Relaxed structures: P63/mmc WS2(0001) on R-3c Al2O3(0001)

9 cells of WS2(0001) on 4 of Al2O3(0001), with [2-1-10] along [1-210]; the film is strained by +0.0% and +0.0% in the plane and +0.6% along its normal. The learned potential PET-MAD placed the film on the substrate, for up to three pairs of terminations. DFT then relaxed up to 6 Å on each side of the interface, with the rest of the substrate held and the rest of the film rigid, and the same atoms of each slab alone.

The interface (64 Al, 96 O, 72 S and 36 W atoms), relaxed in r2SCAN+rVV10:
268
Lattice="9.4981 0 0 -4.7491 8.2256 0 0 0 53.76" pbc="T T F"
Al 0.001 2.742 6.897
Al 4.75 2.742 6.897
Al -2.374 6.855 6.897
Al 2.375 6.855 6.897
O 3.249 0.062 7.089
O 7.998 0.062 7.089
O 0.804 1.268 7.089
O 5.553 1.268 7.089
O 3.071 2.781 7.089
O 7.82 2.781 7.089
O 0.875 4.175 7.089
O 5.624 4.175 7.089
O -1.571 5.381 7.089
O 3.178 5.381 7.089
O 0.697 6.894 7.089
O 5.446 6.894 7.089
Al 2.375 1.37 7.972
Al 7.124 1.37 7.972
Al 0 5.483 7.972
Al 4.749 5.483 7.972
Al 0 0 8.235
Al 4.749 0 8.235
Al -2.374 4.112 8.235
Al 2.375 4.112 8.235
O 1.637 0.089 9.236
O 6.386 0.089 9.236
O 3.853 1.371 9.237
O 8.602 1.371 9.237
O 1.634 2.649 9.235
O 6.383 2.649 9.235
O -0.737 4.202 9.236
O 4.012 4.202 9.236
O 1.478 5.484 9.237
O 6.227 5.484 9.237
O -0.74 6.762 9.235
O 4.009 6.762 9.235
Al 0 2.741 10.111
Al 4.749 2.741 10.111
Al -2.375 6.854 10.111
Al 2.375 6.854 10.111
Al 2.374 1.371 10.567
Al 7.123 1.371 10.567
Al 0 5.484 10.567
Al 4.749 5.484 10.567
O 0.727 1.482 11.413
O 5.476 1.482 11.413
O -1.454 2.742 11.413
O 3.295 2.742 11.413
O 0.727 4.001 11.413
O 5.476 4.001 11.413
O -1.647 5.595 11.413
O 3.102 5.595 11.413
O -3.829 6.855 11.413
O 0.92 6.855 11.413
O -1.647 8.114 11.413
O 3.102 8.114 11.413
Al 0 0 12.251
Al 4.749 0 12.251
Al -2.375 4.113 12.251
Al 2.375 4.113 12.251
Al 0 2.742 12.734
Al 4.749 2.742 12.734
Al -2.375 6.855 12.734
Al 2.374 6.855 12.734
O 1.454 0 13.572
O 6.203 0 13.572
O -0.727 1.26 13.572
O 4.022 1.26 13.572
O 1.647 2.853 13.572
O 6.396 2.853 13.572
O -0.92 4.113 13.572
O 3.829 4.113 13.572
O -3.102 5.372 13.572
O 1.647 5.372 13.572
O -0.727 6.966 13.572
O 4.022 6.966 13.572
Al 2.374 1.371 14.41
Al 7.124 1.371 14.41
Al 0 5.484 14.41
Al 4.749 5.484 14.41
Al 0 0 14.893
Al 4.749 0 14.893
Al -2.375 4.113 14.893
Al 2.375 4.113 14.893
O 3.102 0.111 15.73
O 7.851 0.111 15.73
O 0.92 1.371 15.73
O 5.669 1.371 15.73
O 3.102 2.631 15.73
O 7.851 2.631 15.73
O 0.727 4.224 15.73
O 5.476 4.224 15.73
O -1.454 5.484 15.73
O 3.295 5.484 15.73
O 0.727 6.743 15.73
O 5.476 6.743 15.73
Al 0 2.742 16.569
Al 4.749 2.742 16.569
Al -2.375 6.855 16.569
Al 2.374 6.855 16.569
Al 2.374 1.371 17.051
Al 7.124 1.371 17.051
Al 0 5.484 17.051
Al 4.749 5.484 17.051
O -0.727 1.482 17.889
O 4.022 1.482 17.889
O 1.454 2.742 17.889
O 6.203 2.742 17.889
O -0.727 4.001 17.889
O 4.022 4.001 17.889
O -3.102 5.595 17.889
O 1.647 5.595 17.889
O -0.92 6.855 17.889
O 3.829 6.855 17.889
O -3.102 8.114 17.889
O 1.647 8.114 17.889
Al -0.003 0.009 18.74
Al 2.373 4.115 18.728
Al 7.12 4.106 18.738
Al 0.007 8.222 18.739
Al -0.003 2.742 19.204
Al 4.749 2.74 19.196
Al -2.378 6.857 19.169
Al 2.378 6.858 19.206
O 8.035 0.009 20.069
O 0.732 1.274 20.058
O 5.487 1.272 20.075
O 3.113 2.825 20.064
O 7.849 2.843 20.063
O 0.894 4.12 20.055
O 5.648 4.109 20.064
O -1.647 5.414 20.089
O 3.119 5.39 20.053
O -4 6.938 20.085
O 0.737 6.956 20.055
O -1.491 8.213 20.085
Al 2.359 1.376 21.066
Al 7.133 1.369 21.079
Al 0.012 5.486 21.061
Al 4.735 5.483 21.069
Al 4.775 0.002 21.34
Al 9.481 0.017 21.349
Al 2.369 4.115 21.308
Al 7.117 4.096 21.338
O 1.561 0.105 22.213
O 6.346 0.077 22.227
O 3.87 1.303 22.218
O 8.649 1.362 22.213
O 1.689 2.707 22.214
O 6.398 2.689 22.212
O -0.81 4.22 22.212
O 3.932 4.23 22.202
O 1.496 5.407 22.2
O 6.242 5.409 22.215
Al -2.37 6.849 22.161
O -0.68 6.82 22.203
O 4.027 6.824 22.222
Al 4.719 2.75 22.42
Al 0.027 2.784 22.547
Al 2.362 6.82 22.569
S 2.065 0.692 25.175
S 5.228 0.704 25.183
S 8.397 0.691 25.188
S 0.467 3.408 25.154
S 3.66 3.423 25.172
S 6.811 3.453 25.187
S -1.13 6.191 25.168
S 2.084 6.224 25.157
S 5.248 6.193 25.172
W -1.113 2.521 26.744
W 2.068 2.516 26.727
W 0.472 5.274 26.694
W 3.662 5.272 26.717
W -1.103 8.013 26.744
W 2.064 8.028 26.75
W 5.235 2.526 26.753
W -2.687 5.273 26.752
W -4.265 8.011 26.751
S 2.066 0.706 28.311
S 5.226 0.7 28.318
S 8.397 0.702 28.318
S 3.641 3.449 28.294
S 6.815 3.443 28.319
S 0.483 3.455 28.274
S -1.085 6.178 28.297
S 2.058 6.173 28.27
S 5.221 6.181 28.31
S -1.125 2.561 31.421
S 2.041 2.561 31.421
S 5.207 2.561 31.421
S -2.708 5.302 31.421
S 0.457 5.302 31.421
S 3.623 5.302 31.421
S -4.292 8.044 31.421
S -1.125 8.044 31.421
S 2.04 8.044 31.421
W 2.041 0.733 32.985
W 5.207 0.733 32.985
W 8.373 0.733 32.985
W 0.457 3.475 32.985
W 3.623 3.475 32.985
W 6.79 3.475 32.985
W -1.126 6.216 32.985
W 2.04 6.216 32.985
W 5.207 6.216 32.985
S -1.125 2.561 34.548
S 2.041 2.561 34.548
S 5.207 2.561 34.548
S -2.709 5.303 34.548
S 0.457 5.303 34.548
S 3.623 5.303 34.548
S -4.292 8.044 34.548
S -1.125 8.044 34.548
S 2.04 8.044 34.548
S 2.04 0.732 37.666
S 5.206 0.732 37.666
S 8.372 0.732 37.666
S 0.457 3.474 37.666
S 3.623 3.474 37.666
S 6.789 3.474 37.666
S -1.126 6.216 37.666
S 2.04 6.216 37.666
S 5.206 6.216 37.666
W -1.126 2.56 39.229
W 2.04 2.56 39.229
W 5.206 2.56 39.229
W -2.709 5.302 39.229
W 0.457 5.302 39.229
W 3.623 5.302 39.229
W -4.292 8.044 39.229
W -1.126 8.044 39.229
W 2.04 8.044 39.229
S 2.04 0.732 40.792
S 5.206 0.732 40.792
S 8.372 0.732 40.792
S 0.457 3.474 40.792
S 3.623 3.474 40.792
S 6.789 3.474 40.792
S -1.126 6.216 40.792
S 2.04 6.216 40.792
S 5.206 6.216 40.792
S -1.127 2.559 43.845
S 2.039 2.559 43.845
S 5.205 2.559 43.845
S -2.71 5.301 43.845
S 0.456 5.301 43.845
S 3.622 5.301 43.845
S -4.293 8.043 43.845
S -1.127 8.043 43.845
S 2.039 8.043 43.845
W 2.038 0.73 45.407
W 5.204 0.73 45.407
W 8.37 0.73 45.407
W 0.455 3.472 45.407
W 3.621 3.472 45.407
W 6.787 3.472 45.407
W -1.128 6.214 45.407
W 2.038 6.214 45.407
W 5.204 6.214 45.407
S -1.126 2.558 46.969
S 2.04 2.558 46.969
S 5.206 2.558 46.969
S -2.709 5.3 46.969
S 0.457 5.3 46.969
S 3.623 5.3 46.969
S -4.292 8.042 46.969
S -1.126 8.042 46.969
S 2.04 8.042 46.969

The strained slab of P63/mmc WS2(0001) alone (72 S and 36 W atoms), relaxed in r2SCAN+rVV10:
108
Lattice="9.4981 0 0 -4.7491 8.2256 0 0 0 35.84" pbc="T T F"
S 2.034 0.775 7.058
S 5.2 0.774 7.058
S 8.366 0.774 7.058
S 0.451 3.515 7.058
S 3.617 3.516 7.058
S 6.783 3.516 7.058
S -1.132 6.258 7.058
S 2.034 6.258 7.058
S 5.2 6.258 7.058
W -1.133 2.601 8.62
W 2.033 2.601 8.62
W 5.199 2.601 8.62
W -2.716 5.343 8.62
W 0.45 5.343 8.62
W 3.616 5.343 8.62
W -4.299 8.085 8.62
W -1.133 8.085 8.62
W 2.034 8.085 8.62
S 2.033 0.774 10.183
S 5.199 0.774 10.183
S 8.366 0.774 10.183
S 0.45 3.516 10.183
S 3.616 3.515 10.183
S 6.782 3.516 10.183
S -1.133 6.258 10.183
S 2.034 6.258 10.182
S 5.198 6.258 10.183
S -1.135 2.598 13.235
S 2.031 2.598 13.235
S 5.197 2.598 13.235
S -2.718 5.34 13.235
S 0.448 5.34 13.235
S 3.614 5.34 13.235
S -4.301 8.082 13.235
S -1.135 8.082 13.235
S 2.031 8.082 13.235
W 2.031 0.77 14.798
W 5.197 0.77 14.798
W 8.363 0.77 14.798
W 0.448 3.512 14.798
W 3.614 3.512 14.798
W 6.78 3.512 14.798
W -1.135 6.254 14.798
W 2.031 6.254 14.798
W 5.197 6.254 14.798
S -1.135 2.598 16.361
S 2.031 2.598 16.361
S 5.197 2.598 16.361
S -2.718 5.34 16.361
S 0.448 5.34 16.361
S 3.614 5.34 16.361
S -4.301 8.082 16.361
S -1.135 8.082 16.361
S 2.031 8.082 16.361
S 2.031 0.77 19.479
S 5.197 0.77 19.479
S 8.363 0.77 19.479
S 0.448 3.512 19.479
S 3.614 3.512 19.479
S 6.78 3.512 19.479
S -1.135 6.253 19.479
S 2.031 6.253 19.479
S 5.197 6.253 19.479
W -1.135 2.598 21.043
W 2.031 2.598 21.043
W 5.197 2.598 21.043
W -2.718 5.34 21.043
W 0.448 5.34 21.043
W 3.614 5.34 21.043
W -4.301 8.081 21.043
W -1.135 8.081 21.043
W 2.031 8.081 21.043
S 2.031 0.77 22.606
S 5.197 0.77 22.606
S 8.363 0.77 22.606
S 0.448 3.512 22.606
S 3.614 3.512 22.606
S 6.78 3.512 22.606
S -1.135 6.253 22.606
S 2.031 6.253 22.606
S 5.197 6.253 22.606
S -1.136 2.597 25.658
S 2.03 2.597 25.658
S 5.196 2.597 25.658
S -2.719 5.339 25.658
S 0.447 5.339 25.658
S 3.613 5.339 25.658
S -4.302 8.081 25.658
S -1.136 8.081 25.658
S 2.03 8.081 25.658
W 2.029 0.768 27.221
W 5.195 0.768 27.221
W 8.361 0.768 27.221
W 0.446 3.51 27.221
W 3.612 3.51 27.221
W 6.778 3.51 27.221
W -1.137 6.251 27.221
W 2.029 6.251 27.221
W 5.195 6.251 27.221
S -1.135 2.596 28.782
S 2.031 2.596 28.782
S 5.197 2.596 28.782
S -2.718 5.338 28.782
S 0.448 5.338 28.782
S 3.614 5.338 28.782
S -4.301 8.08 28.782
S -1.135 8.08 28.782
S 2.031 8.08 28.782
